Relaxed point defects in Ag2CdGeTe2Se2 (C2)

Each is one defect in a periodic cell, named by the atoms that it adds and removes. Nearby atoms may have rearranged, and its site needn't be the most stable one. Unless it was free, the lattice is the bulk crystal's, which may come from another functional.

One Se vacancy (Ag12Cd6Ge6Se11Te12, charge +2), loosely relaxed in r2SCAN+rVV10:
47
Lattice="-4.2212 9.1504 -5.5147 4.2212 9.1504 5.5147 5.1844 0 -10.9581" pbc="T T T"
Ag 2.565 5.891 -12.541
Ag 2.97 12.556 -11.977
Te 0.613 7.798 -11.918
Cd 5.158 9.299 -10.946
Cd 5.131 15.353 -10.872
Te 2.834 4.715 -10.077
Te 2.947 10.792 -9.991
Ag 0.994 8.845 -9.455
Se 5.75 7.535 -8.989
Se -1.007 10.541 -8.956
Se 5.814 13.612 -8.961
Ge 3.847 6.306 -8.255
Ge 3.93 12.395 -8.157
Se 2.08 13.772 -7.491
Se 1.997 7.568 -7.438
Ag 0.021 12.185 -7.256
Ag -0.182 6.119 -6.952
Ag 6.626 8.757 -6.91
Te 4.696 4.52 -6.521
Te 4.898 10.857 -6.295
Te -2.153 7.898 -6.197
Cd 2.689 9.29 -5.474
Cd 2.504 3.063 -5.411
Cd 2.676 15.378 -5.381
Te 0.534 11.036 -4.76
Te 0.389 4.76 -4.64
Te 7.063 7.627 -4.511
Ag 5.11 5.612 -4.067
Ag -0.941 8.952 -4.031
Ag 5.169 11.918 -3.796
Se 3.281 7.502 -3.512
Se 3.297 13.716 -3.379
Ge 1.349 6.308 -2.772
Ge 1.279 0.219 -2.685
Ge 7.952 9.311 -2.72
Ge 1.368 12.47 -2.736
Se -0.454 13.915 -2.176
Se -0.567 7.527 -1.973
Se 6.063 10.487 -1.879
Ag 3.925 8.98 -1.513
Te 2.154 4.682 -0.919
Te 2.142 10.927 -0.784
Cd -0.357 3.57 -0.663
Te 4.692 7.831 0.861
Ag 2.627 6.038 1.368
Ag 2.759 12.038 1.708
Se 3.497 10.447 3.594

One Se vacancy (Ag12Cd6Ge6Se11Te12, charge +1, atomic moments summing to 0.7 μB), relaxed in r2SCAN+rVV10:
47
Lattice="-4.2212 9.1504 -5.5147 4.2212 9.1504 5.5147 5.1844 0 -10.9581" pbc="T T T"
Ag 2.52 5.887 -12.52
Ag 2.964 12.528 -11.971
Te 0.599 7.835 -11.947
Cd 5.115 9.288 -10.945
Cd 5.074 15.39 -10.861
Te 2.838 4.686 -10.074
Te 2.917 10.777 -9.966
Ag 0.957 8.797 -9.457
Se 5.738 7.533 -8.98
Se -1.013 10.548 -8.958
Se 5.804 13.622 -8.975
Ge 3.944 0.401 -8.33
Ge 3.847 6.278 -8.253
Ge 3.92 12.405 -8.161
Se 2.075 13.778 -7.49
Se 2.006 7.561 -7.434
Ag 0.028 12.172 -7.251
Ag -0.182 6.119 -6.955
Ag 6.621 8.729 -6.883
Te 4.691 4.511 -6.502
Te 4.902 10.86 -6.302
Te -2.163 7.886 -6.197
Cd 2.473 3.024 -5.474
Cd 2.697 9.293 -5.469
Cd 2.72 15.405 -5.396
Te 0.539 11.039 -4.742
Te 0.391 4.747 -4.645
Te 7.097 7.707 -4.457
Ag 5.149 5.655 -4.083
Ag -0.94 8.952 -4.039
Ag 5.159 11.892 -3.783
Se 3.268 7.496 -3.516
Se 3.291 13.708 -3.378
Ge 1.335 6.31 -2.78
Ge 1.281 0.22 -2.685
Ge 1.37 12.464 -2.709
Se -0.46 13.902 -2.155
Se -0.593 7.512 -1.981
Se 6.092 10.458 -1.894
Ag 3.964 8.944 -1.513
Te 2.161 4.691 -0.919
Te 2.126 10.877 -0.782
Cd -0.355 3.562 -0.658
Te 4.696 7.809 0.888
Ag 2.615 6.034 1.385
Ag 2.741 12.034 1.691
Se 3.491 10.445 3.584

One Te vacancy (Ag12Cd6Ge6Se12Te11, charge +2), loosely relaxed in r2SCAN+rVV10:
47
Lattice="-4.2212 9.1504 -5.5147 4.2212 9.1504 5.5147 5.1844 0 -10.9581" pbc="T T T"
Se 1.426 10.836 -14.339
Ag 2.532 6.104 -12.931
Ag 2.961 11.762 -12.516
Te 0.532 7.772 -11.89
Cd 5.121 3.204 -11.009
Cd 5.2 9.247 -10.868
Cd 5.232 15.258 -10.844
Te 2.971 4.963 -10.346
Te 2.965 10.776 -10.036
Ag 0.896 8.961 -9.501
Se 5.897 13.435 -8.997
Se 5.886 7.447 -8.925
Se -1.103 10.522 -8.866
Ge 3.802 6.462 -8.463
Ge 3.86 0.239 -8.207
Ge 3.933 12.346 -8.175
Se 2.054 7.707 -7.528
Se 2.013 13.525 -7.376
Ag -0.086 6.222 -7.253
Ag 6.669 9.019 -7.071
Ag -0.07 11.957 -6.978
Te 4.79 10.83 -6.251
Te -2.072 7.831 -6.205
Cd 2.604 9.322 -5.383
Cd 2.56 15.33 -5.418
Cd 1.899 2.698 -5.239
Te 0.333 4.957 -4.784
Te 7.298 7.842 -4.667
Te 0.388 10.828 -4.555
Ag 5.397 12.244 -4.001
Ag -1.754 9.194 -3.81
Se 3.216 7.368 -3.647
Se 3.229 13.653 -3.427
Ag 5.561 6.384 -3.214
Ge 1.292 6.278 -2.725
Ge 1.329 12.398 -2.693
Ge 1.209 0.113 -2.631
Se 6.136 10.646 -2.086
Se -0.553 7.636 -2.028
Se -0.576 13.684 -2.004
Ag 4.199 8.852 -1.772
Te 2.178 4.679 -0.889
Te 2.23 10.707 -0.896
Te 4.612 7.855 0.83
Ag 2.974 11.967 1.391
Ag 2.805 5.888 1.47
Se 3.565 10.608 3.506

One Te vacancy (Ag12Cd6Ge6Se12Te11, charge -2), relaxed in r2SCAN+rVV10:
47
Lattice="-4.2212 9.1504 -5.5147 4.2212 9.1504 5.5147 5.1844 0 -10.9581" pbc="T T T"
Se 1.488 11.261 -13.868
Ag 2.48 6.319 -12.597
Te 0.431 7.984 -11.9
Cd 4.893 9.27 -11.191
Cd 5.249 3.129 -10.803
Te 3.067 4.819 -10.365
Te 2.95 11.29 -10.418
Ag 1.663 9.055 -9.651
Se 5.566 7.635 -9.203
Se -0.923 10.261 -8.804
Se 5.939 13.529 -8.766
Ge 3.915 0.288 -8.593
Ge 4.034 5.996 -8.156
Ge 3.964 12.272 -8.212
Ge -2.946 9.182 -8.073
Se 1.981 7.42 -7.694
Ag 6.815 8.915 -7.211
Se 2.098 13.471 -7.245
Ag 5.944 4.529 -6.998
Ag -0.212 12.028 -7.033
Ag -0.252 6.251 -6.9
Te 4.815 10.662 -6.316
Te -2.236 7.871 -5.928
Cd 2.678 8.922 -5.657
Te 6.855 6.752 -5.505
Cd 2.751 15.337 -5.379
Cd 2.157 2.434 -5.223
Te 0.639 4.737 -4.723
Te 0.653 10.716 -4.729
Ag 5.359 12.18 -4.077
Ag -1.827 9.832 -3.939
Se 3.273 7.453 -3.428
Ag 5.443 6.079 -3.327
Se 3.346 13.698 -3.303
Ge 1.464 12.3 -2.805
Ge 1.332 6.247 -2.68
Se -0.578 7.661 -2.415
Se 6.163 10.645 -2.106
Se -0.486 13.415 -2.092
Ag 4.283 8.921 -1.448
Te 2.161 10.7 -0.843
Te 2.244 4.81 -0.697
Cd 0.044 14.953 0.059
Te 4.646 7.662 1.006
Ag 2.886 12.037 1.465
Ag 2.478 6.031 1.913
Se 3.671 10.595 3.568

One Te vacancy (Ag12Cd6Ge6Se12Te11, charge -1, atomic moments summing to 0.6 μB), loosely relaxed in r2SCAN+rVV10:
47
Lattice="-4.2212 9.1504 -5.5147 4.2212 9.1504 5.5147 5.1844 0 -10.9581" pbc="T T T"
Se 1.539 10.84 -14.418
Ag 2.55 5.86 -12.626
Ag 2.892 11.836 -12.515
Te 0.6 7.745 -11.911
Cd 5.103 3.259 -10.983
Cd 5.039 9.267 -10.928
Cd 5.143 15.256 -10.937
Te 3.07 4.92 -10.092
Te 2.84 10.862 -10.043
Ag 0.996 8.769 -9.439
Se 5.739 7.572 -9.029
Se 5.867 13.532 -9.028
Se -1.037 10.459 -8.919
Ge 3.856 0.267 -8.242
Ge 3.932 12.383 -8.228
Ge 4.171 6.047 -7.839
Se 2.143 7.522 -7.52
Se 2.026 13.59 -7.39
Ag -0.118 6.238 -7.249
Ag 6.717 9.006 -7.161
Ag -0.081 11.993 -7.062
Te 4.826 10.865 -6.325
Te -2.111 7.829 -6.209
Cd 2.629 9.245 -5.607
Cd 2.684 15.361 -5.424
Cd 1.894 2.689 -5.211
Te 0.404 4.979 -4.773
Te 7.237 7.787 -4.769
Te 0.476 10.826 -4.661
Ag 5.39 12.203 -4.003
Ag -1.635 9.215 -3.842
Se 3.221 7.535 -3.559
Ag 5.471 6.313 -3.372
Se 3.242 13.655 -3.435
Ge 1.298 12.431 -2.764
Ge 1.236 0.125 -2.657
Ge 1.301 6.354 -2.723
Se -0.64 7.583 -2.056
Se -0.633 13.726 -2.103
Se 6.058 10.689 -2.017
Ag 4.127 8.94 -1.576
Te 2.193 4.719 -0.912
Te 2.087 10.781 -0.888
Te 4.665 7.773 0.871
Ag 2.941 12.047 1.385
Ag 2.585 6.008 1.47
Se 3.609 10.649 3.472

One Ag vacancy (Ag11Cd6Ge6Se12Te12, charge -1), loosely relaxed in r2SCAN+rVV10:
47
Lattice="-4.2212 9.1504 -5.5147 4.2212 9.1504 5.5147 5.1844 0 -10.9581" pbc="T T T"
Se 1.672 10.453 -14.507
Ag 2.69 6.061 -12.552
Ag 2.533 12.005 -12.633
Te 0.543 7.776 -11.862
Cd 5.226 3.071 -10.896
Te 3.039 4.763 -10.159
Te 3.014 10.848 -10.166
Ag 1.049 8.974 -9.446
Se 5.77 7.592 -8.966
Se -0.999 10.627 -8.973
Se 5.795 13.697 -8.897
Ge 3.916 0.23 -8.244
Ge 3.874 6.324 -8.229
Ge 3.892 12.401 -8.243
Se 1.926 7.506 -7.488
Se 1.954 13.603 -7.496
Ag -0.359 6.074 -6.95
Ag 6.74 9.006 -6.979
Ag 0.018 11.879 -6.894
Te 4.819 4.742 -6.374
Te 4.689 10.809 -6.318
Te -1.986 8.104 -6.136
Cd 2.64 3.145 -5.497
Cd 2.438 9.258 -5.466
Cd 2.583 15.332 -5.496
Te 0.465 4.74 -4.664
Te 7.252 7.759 -4.592
Te 0.228 10.73 -4.46
Ag 5.259 12.087 -3.956
Ag 5.249 5.908 -3.927
Se 3.212 7.54 -3.474
Se 3.187 13.685 -3.431
Ge 1.273 12.399 -2.761
Ge 1.331 0.199 -2.717
Ge 1.292 6.304 -2.721
Se -0.586 7.681 -2.311
Se 6.214 10.625 -2.01
Se -0.571 13.709 -1.967
Ag 4.152 8.993 -1.529
Te 2.217 4.689 -0.862
Te 2.175 10.854 -0.842
Cd -0.033 9.174 -0.141
Cd 0.146 15.436 0.001
Te 4.631 7.787 0.906
Ag 2.665 12.097 1.543
Ag 2.623 5.913 1.561
Se 3.618 10.616 3.46

One Cd vacancy (Ag12Cd5Ge6Se12Te12, charge -2), relaxed in r2SCAN+rVV10:
47
Lattice="-4.2212 9.1504 -5.5147 4.2212 9.1504 5.5147 5.1844 0 -10.9581" pbc="T T T"
Se 1.438 10.705 -14.591
Ag 2.488 11.952 -12.598
Ag 2.595 5.873 -12.419
Te 0.572 7.733 -11.843
Te 3.319 4.655 -10.114
Te 3.009 10.861 -10.126
Ag 1.014 8.995 -9.459
Se -1.036 10.602 -8.974
Se 5.789 7.608 -8.871
Se 5.827 13.66 -8.928
Ge 3.956 0.223 -8.208
Ge 3.847 6.316 -8.249
Ge 3.907 12.416 -8.211
Se 1.964 7.593 -7.479
Se 1.959 13.619 -7.483
Ag -0.081 5.921 -7.046
Ag 6.911 9.082 -7.025
Ag -0.247 12.172 -7.003
Te -2.035 7.805 -6.377
Te 4.779 4.76 -6.338
Te 4.802 10.855 -6.314
Cd 2.593 3.155 -5.481
Cd 2.591 9.299 -5.482
Cd 2.592 15.322 -5.48
Te 0.407 4.761 -4.624
Te 7.224 7.802 -4.581
Te 0.382 10.855 -4.644
Ag 5.441 12.172 -3.958
Ag 5.261 5.923 -3.918
Ag -1.726 9.079 -3.926
Se 3.22 7.596 -3.482
Se 3.229 13.616 -3.481
Ge 1.23 0.223 -2.751
Ge 1.339 6.316 -2.712
Ge 1.281 12.416 -2.749
Se -0.604 7.603 -2.085
Se 6.221 10.601 -1.987
Se -0.637 13.664 -2.033
Ag 4.175 8.991 -1.498
Te 1.871 4.654 -0.846
Te 2.177 10.859 -0.835
Cd 0.001 9.207 -0.001
Cd 0.004 15.357 0
Te 4.614 7.73 0.886
Ag 2.582 5.876 1.461
Ag 2.705 11.949 1.636
Se 3.748 10.706 3.633

One Cd vacancy (Ag12Cd5Ge6Se12Te12, charge -1, atomic moments summing to 0.7 μB), relaxed in r2SCAN+rVV10:
47
Lattice="-4.2212 9.1504 -5.5147 4.2212 9.1504 5.5147 5.1844 0 -10.9581" pbc="T T T"
Se 1.448 10.721 -14.592
Ag 2.505 11.992 -12.614
Ag 2.542 5.926 -12.369
Te 0.551 7.784 -11.796
Te 3.401 4.596 -10.172
Te 3.017 10.872 -10.146
Ag 1.018 9.066 -9.412
Se 5.818 7.593 -8.879
Se -1.06 10.616 -8.94
Se 5.794 13.662 -8.873
Ge 3.891 6.276 -8.264
Ge 3.972 0.21 -8.239
Ge 3.873 12.394 -8.195
Se 1.978 7.54 -7.531
Se 1.927 13.631 -7.485
Ag -0.111 5.959 -7.03
Ag 6.892 9.118 -7.043
Ag -0.264 12.175 -6.974
Te 4.783 4.745 -6.325
Te -2.058 7.806 -6.343
Te 4.77 10.826 -6.301
Cd 2.593 3.137 -5.48
Cd 2.593 9.189 -5.48
Cd 2.593 15.31 -5.48
Te 0.416 10.826 -4.658
Te 0.403 4.746 -4.636
Te 7.245 7.802 -4.616
Ag 5.451 12.174 -3.986
Ag 5.294 5.959 -3.931
Ag -1.705 9.119 -3.912
Se 3.26 13.63 -3.475
Se 3.208 7.541 -3.428
Ge 1.314 12.393 -2.765
Ge 1.214 0.211 -2.722
Ge 1.294 6.277 -2.696
Se -0.634 7.591 -2.079
Se -0.606 13.663 -2.087
Se 6.247 10.616 -2.02
Ag 4.171 9.065 -1.547
Te 1.786 4.598 -0.789
Te 2.169 10.87 -0.814
Cd 0.001 9.193 0
Cd 0.003 15.298 -0.001
Te 4.636 7.783 0.837
Ag 2.641 5.928 1.411
Ag 2.682 11.991 1.652
Se 3.738 10.721 3.632

One Ge vacancy (Ag12Cd6Ge5Se12Te12, charge -4), relaxed in r2SCAN+rVV10:
47
Lattice="-4.2212 9.1504 -5.5147 4.2212 9.1504 5.5147 5.1844 0 -10.9581" pbc="T T T"
Se 1.514 10.532 -14.351
Ag 2.582 12.011 -12.603
Ag 2.231 6.031 -12.352
Te 0.433 8.018 -12.044
Cd 4.997 9.219 -11.002
Cd 5.005 15.464 -10.905
Te 3.071 4.668 -10.131
Te 2.881 10.851 -10.091
Ag 0.972 8.787 -9.537
Se 5.745 7.573 -8.954
Se -1.022 10.604 -8.997
Se 5.802 13.697 -8.937
Ge 3.89 6.23 -8.22
Ge 3.892 12.415 -8.219
Se 2.035 7.572 -7.485
Se 1.982 13.699 -7.505
Ag -0.052 12.042 -7.053
Ag -0.076 5.988 -7.042
Ag 6.808 8.786 -6.901
Te 4.712 4.663 -6.316
Te -2.055 7.815 -6.342
Te 4.899 10.85 -6.348
Cd 2.424 2.988 -5.688
Cd 2.773 15.465 -5.532
Cd 2.783 9.218 -5.437
Te 0.536 10.798 -4.667
Te 0.422 4.758 -4.632
Te 7.344 8.017 -4.394
Ag 5.546 6.027 -4.094
Ag -1.598 9.131 -3.919
Ag 5.206 12.019 -3.841
Se 3.176 13.694 -3.476
Se 3.29 7.503 -3.424
Ge 1.297 0.216 -2.74
Ge 1.297 6.344 -2.74
Ge 1.299 12.412 -2.74
Se -0.695 7.505 -2.057
Se 6.265 10.535 -2.091
Se -0.579 13.694 -2.007
Ag 4.197 9.132 -1.566
Te 2.177 4.757 -0.851
Te 2.061 10.797 -0.816
Cd 0.174 2.989 0.206
Te 4.649 7.818 0.86
Ag 2.67 5.989 1.56
Ag 2.654 12.04 1.569
Se 3.616 10.604 3.517

One Ge vacancy (Ag12Cd6Ge5Se12Te12, charge -2, atomic moments summing to 1.4 μB), relaxed in r2SCAN+rVV10:
47
Lattice="-4.2212 9.1504 -5.5147 4.2212 9.1504 5.5147 5.1844 0 -10.9581" pbc="T T T"
Se 1.445 10.531 -14.339
Ag 2.585 12.045 -12.666
Ag 2.258 6.092 -12.373
Te 0.389 8.024 -12.08
Cd 5.078 9.188 -10.999
Cd 5.032 15.43 -10.897
Cd 5.229 2.983 -10.797
Te 2.931 10.845 -10.154
Te 3.008 4.693 -10.131
Ag 1.046 8.797 -9.581
Se -0.99 10.549 -8.996
Se 5.776 7.546 -8.942
Se 5.797 13.695 -8.904
Ge 3.891 6.243 -8.221
Ge 3.89 12.38 -8.22
Se 2.005 7.546 -7.499
Se 1.983 13.696 -7.537
Ag -0.044 12.059 -7.096
Ag -0.123 5.997 -6.975
Ag 6.732 8.794 -6.858
Te 4.774 4.694 -6.311
Te -2.067 7.851 -6.281
Te 4.849 10.845 -6.287
Cd 2.55 2.985 -5.644
Cd 2.751 15.429 -5.544
Cd 2.704 9.187 -5.442
Te 0.492 10.835 -4.671
Te 0.46 4.682 -4.643
Te 7.392 8.022 -4.359
Ag 5.523 6.092 -4.068
Ag -1.608 9.179 -3.853
Ag 5.198 12.043 -3.775
Se 3.184 13.719 -3.452
Se 3.269 7.488 -3.417
Ge 1.298 0.201 -2.742
Ge 1.298 6.273 -2.741
Ge 1.299 12.42 -2.741
Se -0.672 7.489 -2.066
Se 6.336 10.53 -2.1
Se -0.586 13.72 -2.03
Ag 4.204 9.178 -1.629
Te 2.135 4.682 -0.838
Te 2.108 10.835 -0.812
Te 4.665 7.848 0.798
Ag 2.719 5.996 1.492
Ag 2.639 12.059 1.615
Se 3.584 10.547 3.514

One Ge vacancy (Ag12Cd6Ge5Se12Te12, charge -3, atomic moments summing to 0.7 μB), relaxed in r2SCAN+rVV10:
47
Lattice="-4.2212 9.1504 -5.5147 4.2212 9.1504 5.5147 5.1844 0 -10.9581" pbc="T T T"
Se 1.459 10.551 -14.319
Ag 2.58 12.034 -12.588
Ag 2.269 6.085 -12.36
Te 0.387 8.017 -12.066
Cd 5.058 9.196 -10.999
Cd 5.046 15.445 -10.906
Cd 5.297 2.957 -10.789
Te 3.042 4.687 -10.135
Te 2.917 10.828 -10.113
Ag 0.999 8.785 -9.565
Se -1.005 10.566 -8.988
Se 5.766 7.552 -8.941
Se 5.8 13.701 -8.906
Ge 3.89 6.237 -8.219
Ge 3.891 12.392 -8.22
Se 2.015 7.552 -7.498
Se 1.981 13.702 -7.537
Ag -0.043 12.058 -7.076
Ag -0.095 5.975 -7.001
Ag 6.783 8.781 -6.874
Te 4.74 4.685 -6.306
Te -2.045 7.829 -6.316
Te 4.864 10.827 -6.328
Cd 2.484 2.957 -5.652
Cd 2.735 15.442 -5.532
Cd 2.724 9.196 -5.441
Te 0.51 10.821 -4.669
Te 0.452 4.713 -4.631
Te 7.393 8.019 -4.371
Ag 5.513 6.085 -4.084
Ag -1.638 9.194 -3.902
Ag 5.204 12.034 -3.855
Se 3.18 13.702 -3.464
Se 3.276 7.521 -3.402
Ge 1.299 0.188 -2.741
Ge 1.298 6.318 -2.742
Ge 1.3 12.416 -2.74
Se -0.68 7.523 -2.082
Se 6.316 10.55 -2.12
Se -0.581 13.703 -2.017
Ag 4.232 9.187 -1.58
Te 2.144 4.714 -0.853
Te 2.089 10.819 -0.813
Te 4.642 7.827 0.836
Ag 2.691 5.973 1.519
Ag 2.64 12.057 1.594
Se 3.601 10.565 3.505

One Ge vacancy (Ag12Cd6Ge5Se12Te12, charge -1, atomic moments summing to 0.7 μB), relaxed in r2SCAN+rVV10:
47
Lattice="-4.2212 9.1504 -5.5147 4.2212 9.1504 5.5147 5.1844 0 -10.9581" pbc="T T T"
Se 1.407 10.548 -14.33
Ag 2.59 12.061 -12.689
Ag 2.229 6.147 -12.336
Te 0.302 8.035 -12.139
Cd 5.114 9.175 -11.008
Cd 5.078 15.4 -10.884
Cd 5.218 2.978 -10.824
Te 2.954 10.841 -10.192
Te 3 4.695 -10.138
Ag 1.054 8.792 -9.615
Se -0.985 10.511 -9
Se 5.786 7.542 -8.924
Se 5.806 13.689 -8.858
Ge 3.89 6.242 -8.22
Ge 3.89 12.353 -8.221
Se 1.975 13.69 -7.585
Se 1.994 7.542 -7.517
Ag -0.038 12.061 -7.122
Ag -0.117 5.987 -6.96
Ag 6.725 8.789 -6.823
Te 4.781 4.694 -6.304
Te -2.051 7.85 -6.26
Te 4.827 10.842 -6.25
Cd 2.562 2.979 -5.616
Cd 2.704 15.398 -5.556
Cd 2.667 9.175 -5.433
Te 0.473 10.847 -4.674
Te 0.463 4.666 -4.638
Te 7.481 8.036 -4.3
Ag 5.552 6.148 -4.108
Ag -1.637 9.215 -3.842
Ag 5.195 12.061 -3.753
Se 3.272 7.493 -3.409
Se 3.182 13.73 -3.448
Ge 1.298 0.163 -2.741
Ge 1.298 6.268 -2.741
Ge 1.299 12.421 -2.741
Se -0.677 7.494 -2.074
Se 6.372 10.547 -2.109
Se -0.583 13.731 -2.035
Ag 4.232 9.212 -1.64
Te 2.132 4.667 -0.843
Te 2.125 10.846 -0.808
Te 4.65 7.849 0.778
Ag 2.713 5.988 1.479
Ag 2.635 12.059 1.64
Se 3.58 10.509 3.519

One interstitial Se atom (Ag12Cd6Ge6Se13Te12, charge -2), loosely relaxed in r2SCAN+rVV10:
49
Lattice="-4.2212 9.1504 -5.5147 4.2212 9.1504 5.5147 5.1844 0 -10.9581" pbc="T T T"
Se 1.645 10.651 -14.436
Ag 2.67 5.79 -12.64
Ag 2.397 11.852 -12.284
Te 0.901 7.899 -11.921
Cd 5.029 15.358 -11.053
Te 3.159 4.773 -10.126
Te 2.935 10.601 -9.985
Ag 0.742 8.802 -9.333
Se 5.793 13.615 -9.06
Se -1.192 10.559 -8.982
Se 5.684 7.582 -8.801
Ge 3.93 12.329 -8.332
Ge 3.957 0.234 -8.209
Ge 3.759 6.353 -8.108
Se 2.05 13.567 -7.593
Se 1.896 7.628 -7.332
Ag 0.074 11.793 -7.057
Ag -0.021 5.828 -7.003
Ag 6.84 9.072 -6.971
Te -2.1 7.72 -6.366
Te 4.787 10.843 -6.359
Te 4.593 4.653 -6.291
Cd 3.35 15.022 -5.778
Cd 2.369 3.186 -5.425
Cd 2.481 9.501 -5.427
Te 0.222 4.755 -4.511
Te 7.185 7.827 -4.533
Te 0.375 11.039 -4.483
Se 1.383 15.398 -4.104
Ag -1.509 8.99 -4.033
Ag 5.218 5.903 -3.948
Ag 5.688 11.824 -3.935
Se 3.221 7.646 -3.57
Se 3.811 13.573 -3.589
Ge 1.34 6.385 -2.789
Ge 1.309 13.019 -2.742
Ge 1.097 0.302 -2.563
Se -0.553 7.594 -2.009
Se -1.089 13.713 -1.886
Se 6.21 10.47 -1.849
Ag 4.011 9.039 -1.544
Te 2.5 4.863 -1.012
Te 2.115 10.934 -0.82
Cd 0.09 9.267 0.046
Cd 0.38 3.47 0.214
Te 3.952 8.157 1.103
Ag 2.175 5.663 1.537
Ag 2.62 11.777 1.684
Se 3.644 10.867 3.867

One interstitial Se atom (Ag12Cd6Ge6Se13Te12, charge -1, atomic moments summing to 0.7 μB), loosely relaxed in r2SCAN+rVV10:
49
Lattice="-4.2212 9.1504 -5.5147 4.2212 9.1504 5.5147 5.1844 0 -10.9581" pbc="T T T"
Se 1.612 10.659 -14.451
Ag 2.646 5.82 -12.629
Ag 2.407 11.865 -12.312
Te 0.878 7.911 -11.904
Cd 5.12 15.375 -11.011
Te 3.086 4.804 -10.109
Te 2.949 10.624 -9.994
Ag 0.779 8.829 -9.316
Se -1.153 10.588 -8.986
Se 5.813 13.605 -9.034
Se 5.69 7.614 -8.836
Ge 3.925 12.342 -8.319
Ge 3.946 0.23 -8.211
Ge 3.785 6.371 -8.126
Se 2.052 13.591 -7.586
Se 1.89 7.582 -7.343
Ag 0.028 11.902 -7.07
Ag -0.032 5.785 -6.983
Ag 6.817 9.062 -6.953
Te -2.049 7.758 -6.38
Te 4.655 4.69 -6.313
Te 4.772 10.842 -6.348
Cd 3.312 15.044 -5.751
Cd 2.432 3.203 -5.444
Cd 2.499 9.432 -5.44
Te 0.345 10.97 -4.55
Te 0.268 4.728 -4.5
Te 7.219 7.81 -4.541
Se 1.338 15.38 -4.097
Ag -1.567 8.958 -3.991
Ag 5.235 5.923 -3.947
Ag 5.677 11.816 -3.941
Se 3.217 7.617 -3.539
Se 3.698 13.498 -3.53
Ge 1.277 12.878 -2.866
Ge 1.334 6.365 -2.759
Ge 1.137 0.338 -2.566
Se -0.558 7.592 -1.997
Se 6.22 10.475 -1.843
Se -0.938 13.653 -1.849
Ag 4.024 9.017 -1.529
Te 2.429 4.873 -0.912
Te 2.137 10.982 -0.92
Cd 0.092 9.319 -0.004
Cd 0.266 3.446 0.174
Te 3.979 8.196 1.119
Ag 2.601 11.773 1.619
Ag 2.222 5.692 1.666
Se 3.614 10.856 3.808

One interstitial Te atom (Ag12Cd6Ge6Se12Te13, charge -2), relaxed in r2SCAN+rVV10:
49
Lattice="-4.2212 9.1504 -5.5147 4.2212 9.1504 5.5147 5.1844 0 -10.9581" pbc="T T T"
Se 1.573 10.601 -14.37
Ag 2.545 6.037 -12.413
Ag 2.138 12.046 -12.304
Te 0.487 7.767 -11.808
Cd 5.082 14.91 -10.919
Te 3.617 10.854 -10.24
Te 3.098 4.692 -10.09
Se 0.098 11.128 -9.861
Ag 1.811 8.936 -9.68
Se 5.945 7.42 -8.852
Se 5.844 13.597 -8.735
Ge 3.898 0.139 -8.257
Ge 3.962 6.251 -8.169
Ge 3.973 12.28 -8.079
Te -0.996 9.282 -8.002
Se 1.96 7.428 -7.596
Ag -0.264 12.059 -7.468
Se 2.072 13.531 -7.37
Ag 6.653 8.913 -6.859
Ag -0.676 6.354 -6.838
Te 4.531 4.773 -6.157
Te 4.719 10.74 -6.122
Te -2.703 7.945 -5.947
Cd 2.422 9.151 -5.599
Cd 2.19 2.931 -5.523
Cd 2.487 15.404 -5.442
Te 0.384 10.955 -4.811
Te 0.236 4.826 -4.717
Te 7.217 7.61 -4.543
Ag -1.319 9.021 -3.858
Ag 5.147 12.278 -3.863
Ge 1.02 1.015 -3.72
Ag 5.239 5.9 -3.69
Se 3.079 7.476 -3.566
Se 3.13 13.834 -3.32
Ge 1.228 6.222 -2.773
Ge 1.322 12.316 -2.779
Se 6.106 10.461 -2.18
Se -0.696 13.371 -2.02
Se -0.518 7.573 -1.88
Ag 4.316 8.558 -1.59
Te 2.53 10.803 -1.008
Te 2.136 4.609 -0.922
Cd -0.042 2.967 -0.061
Cd 0.56 9.117 0.065
Te 4.455 7.713 0.948
Ag 2.557 11.941 1.501
Ag 2.656 5.66 1.561
Se 3.464 10.522 3.474

One interstitial Te atom (Ag12Cd6Ge6Se12Te13, charge -1, atomic moments summing to 0.7 μB), relaxed in r2SCAN+rVV10:
49
Lattice="-4.2212 9.1504 -5.5147 4.2212 9.1504 5.5147 5.1844 0 -10.9581" pbc="T T T"
Se 1.576 10.603 -14.373
Ag 2.53 6.05 -12.413
Ag 2.153 12.063 -12.315
Te 0.442 7.761 -11.832
Cd 5.062 14.985 -10.924
Te 3.607 10.851 -10.272
Te 3.091 4.658 -10.121
Ag 1.726 8.989 -9.741
Se 0.086 11.252 -9.667
Se 5.934 7.399 -8.862
Se 5.81 13.631 -8.757
Ge 3.89 0.161 -8.266
Ge 3.934 6.243 -8.229
Te -1.035 9.283 -8.094
Ge 3.952 12.285 -8.115
Se 1.954 7.46 -7.649
Se 2.031 13.542 -7.414
Ag 0.051 11.76 -7.122
Ag 6.603 8.944 -6.903
Ag -0.575 6.337 -6.844
Te 4.535 4.791 -6.203
Te 4.697 10.778 -6.138
Te -2.603 7.968 -5.978
Cd 2.462 9.121 -5.602
Cd 2.239 3.002 -5.544
Cd 2.408 15.438 -5.477
Te 0.221 4.799 -4.702
Te 7.222 7.665 -4.586
Te 0.373 10.79 -4.594
Ag 5.135 12.266 -3.839
Ag 5.277 5.932 -3.744
Ag -1.454 8.868 -3.71
Se 3.108 7.458 -3.565
Se 3.131 13.876 -3.374
Ge 1.27 6.177 -2.774
Ge 1.333 12.41 -2.752
Se 6.112 10.477 -2.142
Se -0.696 13.454 -2.036
Se -0.455 7.502 -1.798
Ag 4.286 8.588 -1.584
Te 2.234 4.5 -1.004
Te 2.535 10.867 -1.015
Cd 0.005 2.984 -0.088
Cd 0.598 9.14 0.082
Te 4.386 7.718 0.957
Ag 2.576 5.592 1.46
Ag 2.512 11.94 1.53
Ge 5.161 10.199 1.724
Se 3.466 10.508 3.472
